Relaxed surfaces of Ni5O8 (R-3m)

Miller indices refer to the conventional cell with roughly a = 5.7 Å, c = 14.6 Å. A slab's termination, or an adsorbate's site, needn't be the most stable one. Unless it was free, the lattice is the bulk crystal's, which may come from another functional.

A (01-15) slab with CO added as an adsorbate (CNi30O49, net moment 4 μB), relaxed in r2SCAN with the first 42 atoms held:
80
Lattice="5.6401 0 0 0 18.8692 0 0 0 21.3864" pbc="T T F"
O 0.649 15.039 5.528
O 4.991 15.039 5.528
Ni 2.82 3.934 5.935
O 1.494 5.139 6.265
O 4.146 5.139 6.265
O 2.82 0.315 6.547
O 0 9.883 6.639
O 0 0.248 6.682
O 2.82 9.871 6.66
Ni 0 16.078 6.849
Ni 1.413 1.447 6.966
Ni 4.227 1.447 6.966
Ni 2.82 6.353 6.966
O 2.82 2.602 7.138
Ni 0 4.6 7.131
Ni 1.388 11.043 7.076
Ni 4.252 11.043 7.076
O 0 12.172 7.252
O 0 2.684 7.419
O 1.517 7.676 7.73
O 4.124 7.676 7.73
O 2.82 12.096 7.68
O 1.272 16.992 7.877
O 4.368 16.992 7.877
Ni 0 8.93 8.225
Ni 2.82 8.91 8.247
Ni 0 18.295 8.349
Ni 2.82 18.318 8.278
O 1.291 0.63 8.807
O 4.349 0.63 8.807
O 0 5.557 8.847
O 1.526 10.07 8.798
O 4.114 10.07 8.798
O 2.82 5.671 8.881
O 2.82 14.993 9.028
O 0 14.983 9.096
Ni 0 2.011 9.443
Ni 1.409 6.778 9.367
Ni 4.231 6.778 9.367
Ni 2.82 11.445 9.443
Ni 1.409 16.113 9.52
Ni 4.231 16.113 9.52
O 0 7.909 9.787
O 2.82 7.896 9.859
O 2.821 17.223 9.993
O 0.002 17.333 10.038
O 1.29 3.385 10.07
O 4.341 3.386 10.074
O 1.534 12.827 10.093
O 4.119 12.835 10.098
Ni 5.636 4.581 10.539
Ni 2.816 4.564 10.613
Ni 2.822 13.994 10.65
Ni 0.003 13.972 10.668
O 1.27 5.888 11.011
O 4.366 5.89 11.011
O 2.823 10.803 11.211
O 1.519 15.233 11.163
O 4.118 15.236 11.165
O 5.636 1.322 11.425
O 0.003 10.73 11.637
O 2.818 1.356 11.702
Ni 0.005 18.302 11.741
Ni 1.392 11.858 11.814
Ni 4.254 11.858 11.814
Ni 1.416 2.527 11.895
Ni 4.207 2.522 11.893
Ni 2.841 16.613 11.909
Ni 5.638 6.796 12.044
O 5.635 3.724 12.196
O 2.823 13.029 12.235
O 2.811 3.651 12.334
O 0.004 13.017 12.253
O 4.149 17.793 12.611
O 1.543 17.863 12.589
Ni 2.835 0.174 13.176
O 0.647 7.828 13.37
O 4.988 7.828 13.368
C 3.732 1.041 14.516
O 4.307 1.504 15.377

A (01-15) slab with CO added as an adsorbate (CNi30O49, net moment 2 μB), relaxed in r2SCAN with the first 42 atoms held:
80
Lattice="5.6401 0 0 0 18.8692 0 0 0 21.3864" pbc="T T F"
O 0.649 15.039 5.528
O 4.991 15.039 5.528
Ni 2.82 3.934 5.935
O 1.494 5.139 6.265
O 4.146 5.139 6.265
O 2.82 0.315 6.547
O 0 9.883 6.639
O 0 0.248 6.682
O 2.82 9.871 6.66
Ni 0 16.078 6.849
Ni 1.413 1.447 6.966
Ni 4.227 1.447 6.966
Ni 2.82 6.353 6.966
O 2.82 2.602 7.138
Ni 0 4.6 7.131
Ni 1.388 11.043 7.076
Ni 4.252 11.043 7.076
O 0 12.172 7.252
O 0 2.684 7.419
O 1.517 7.676 7.73
O 4.124 7.676 7.73
O 2.82 12.096 7.68
O 1.272 16.992 7.877
O 4.368 16.992 7.877
Ni 0 8.93 8.225
Ni 2.82 8.91 8.247
Ni 0 18.295 8.349
Ni 2.82 18.318 8.278
O 1.291 0.63 8.807
O 4.349 0.63 8.807
O 0 5.557 8.847
O 1.526 10.07 8.798
O 4.114 10.07 8.798
O 2.82 5.671 8.881
O 2.82 14.993 9.028
O 0 14.983 9.096
Ni 0 2.011 9.443
Ni 1.409 6.778 9.367
Ni 4.231 6.778 9.367
Ni 2.82 11.445 9.443
Ni 1.409 16.113 9.52
Ni 4.231 16.113 9.52
O 0 7.908 9.791
O 2.82 7.898 9.858
O 2.81 17.219 10.004
O 5.631 17.33 10.042
O 1.321 3.4 10.07
O 4.378 3.4 10.078
O 1.549 12.811 10.083
O 4.136 12.842 10.098
Ni 0.029 4.595 10.544
Ni 2.845 4.579 10.611
Ni 2.827 13.986 10.644
Ni 5.639 13.964 10.666
O 1.289 5.905 11.013
O 4.386 5.897 11.014
O 1.501 15.196 11.15
O 2.829 10.797 11.208
O 4.102 15.254 11.173
O 0.036 1.318 11.415
O 2.926 1.431 11.625
O 0.007 10.722 11.633
Ni 4.259 11.849 11.813
Ni 1.395 11.85 11.811
Ni 5.49 18.265 11.766
Ni 1.484 2.542 11.884
Ni 4.291 2.565 11.9
Ni 2.719 16.548 11.929
Ni 0.014 6.827 12.031
O 0.07 3.745 12.207
O 0.009 13.01 12.25
O 2.827 13.023 12.229
O 2.873 3.687 12.333
O 3.869 17.947 12.523
O 1.316 17.594 12.712
Ni 2.408 0.195 12.803
O 0.661 7.885 13.34
O 5.004 7.886 13.338
C 1.507 1.127 14.022
O 1.03 1.529 14.975

A (01-15) slab with CO added as an adsorbate (CNi30O49, net moment 7.8 μB), relaxed in r2SCAN with the first 42 atoms held:
80
Lattice="5.6401 0 0 0 18.8692 0 0 0 21.3864" pbc="T T F"
O 0.649 15.039 5.528
O 4.991 15.039 5.528
Ni 2.82 3.934 5.935
O 1.494 5.139 6.265
O 4.146 5.139 6.265
O 2.82 0.315 6.547
O 0 9.883 6.639
O 0 0.248 6.682
O 2.82 9.871 6.66
Ni 0 16.078 6.849
Ni 1.413 1.447 6.966
Ni 4.227 1.447 6.966
Ni 2.82 6.353 6.966
O 2.82 2.602 7.138
Ni 0 4.6 7.131
Ni 1.388 11.043 7.076
Ni 4.252 11.043 7.076
O 0 12.172 7.252
O 0 2.684 7.419
O 1.517 7.676 7.73
O 4.124 7.676 7.73
O 2.82 12.096 7.68
O 1.272 16.992 7.877
O 4.368 16.992 7.877
Ni 0 8.93 8.225
Ni 2.82 8.91 8.247
Ni 0 18.295 8.349
Ni 2.82 18.318 8.278
O 1.291 0.63 8.807
O 4.349 0.63 8.807
O 0 5.557 8.847
O 1.526 10.07 8.798
O 4.114 10.07 8.798
O 2.82 5.671 8.881
O 2.82 14.993 9.028
O 0 14.983 9.096
Ni 0 2.011 9.443
Ni 1.409 6.778 9.367
Ni 4.231 6.778 9.367
Ni 2.82 11.445 9.443
Ni 1.409 16.113 9.52
Ni 4.231 16.113 9.52
O 0.001 7.905 9.789
O 2.82 7.898 9.857
O 2.82 17.219 10.027
O 1.551 12.8 10.059
O 4.145 12.821 10.071
O 0.003 17.288 10.072
O 1.273 3.36 10.242
O 4.348 3.361 10.221
Ni 2.812 4.612 10.629
Ni 5.628 4.625 10.58
Ni 0.008 13.932 10.65
Ni 2.836 13.959 10.619
O 1.264 5.928 11.01
O 4.361 5.934 11.006
O 1.512 15.162 11.13
O 2.832 10.784 11.203
O 4.132 15.223 11.16
O 0.013 10.705 11.681
O 5.591 1.465 11.825
Ni 1.401 11.824 11.819
Ni 4.265 11.823 11.817
Ni 2.772 16.41 11.943
Ni 5.633 6.844 12.052
Ni 5.429 17.725 12.094
Ni 1.41 2.827 12.204
Ni 4.172 2.8 12.173
O 0.014 12.988 12.246
O 2.835 13 12.21
O 5.595 4.007 12.312
O 2.825 3.988 12.448
O 2.799 1.614 12.459
C 0.087 0.544 12.737
O 1.413 17.35 12.73
O 3.834 17.706 12.812
Ni 2.392 18.861 13.154
O 0.645 7.868 13.382
O 4.988 7.871 13.381
O 0.515 0.754 13.868

A (01-15) slab with CO added as an adsorbate (CNi30O49, net moment 8.3 μB), relaxed in r2SCAN with the first 42 atoms held:
80
Lattice="5.6401 0 0 0 18.8692 0 0 0 21.3864" pbc="T T F"
O 0.649 15.039 5.528
O 4.991 15.039 5.528
Ni 2.82 3.934 5.935
O 1.494 5.139 6.265
O 4.146 5.139 6.265
O 2.82 0.315 6.547
O 0 9.883 6.639
O 0 0.248 6.682
O 2.82 9.871 6.66
Ni 0 16.078 6.849
Ni 1.413 1.447 6.966
Ni 4.227 1.447 6.966
Ni 2.82 6.353 6.966
O 2.82 2.602 7.138
Ni 0 4.6 7.131
Ni 1.388 11.043 7.076
Ni 4.252 11.043 7.076
O 0 12.172 7.252
O 0 2.684 7.419
O 1.517 7.676 7.73
O 4.124 7.676 7.73
O 2.82 12.096 7.68
O 1.272 16.992 7.877
O 4.368 16.992 7.877
Ni 0 8.93 8.225
Ni 2.82 8.91 8.247
Ni 0 18.295 8.349
Ni 2.82 18.318 8.278
O 1.291 0.63 8.807
O 4.349 0.63 8.807
O 0 5.557 8.847
O 1.526 10.07 8.798
O 4.114 10.07 8.798
O 2.82 5.671 8.881
O 2.82 14.993 9.028
O 0 14.983 9.096
Ni 0 2.011 9.443
Ni 1.409 6.778 9.367
Ni 4.231 6.778 9.367
Ni 2.82 11.445 9.443
Ni 1.409 16.113 9.52
Ni 4.231 16.113 9.52
O 0 7.898 9.784
O 2.82 7.892 9.855
O 2.82 17.22 10
O 0 17.336 10.043
O 1.3 3.365 10.067
O 4.34 3.365 10.067
O 1.525 12.821 10.102
O 4.115 12.821 10.102
Ni 0 4.581 10.471
Ni 2.82 4.569 10.591
Ni 2.82 13.987 10.645
Ni 0 13.969 10.669
O 1.289 5.836 10.986
O 4.35 5.838 10.984
O 2.82 10.806 11.212
O 1.52 15.221 11.158
O 4.12 15.221 11.158
O 0.001 1.388 11.516
O 0 10.734 11.633
O 2.821 1.459 11.838
Ni 1.389 11.858 11.813
Ni 4.251 11.858 11.813
Ni 0 18.332 11.753
Ni 1.42 2.629 11.946
Ni 4.223 2.629 11.946
Ni 2.82 16.557 11.915
O 0.002 3.887 12.186
O 2.82 13.024 12.235
O 2.822 3.75 12.34
O 0 13.013 12.259
Ni 5.634 6.192 12.392
O 1.496 17.773 12.605
O 4.145 17.773 12.605
Ni 2.82 0.091 13.003
O 1.054 6.578 13.828
O 4.572 6.725 13.771
C 5.633 6.908 14.558
O 5.626 7.299 15.692
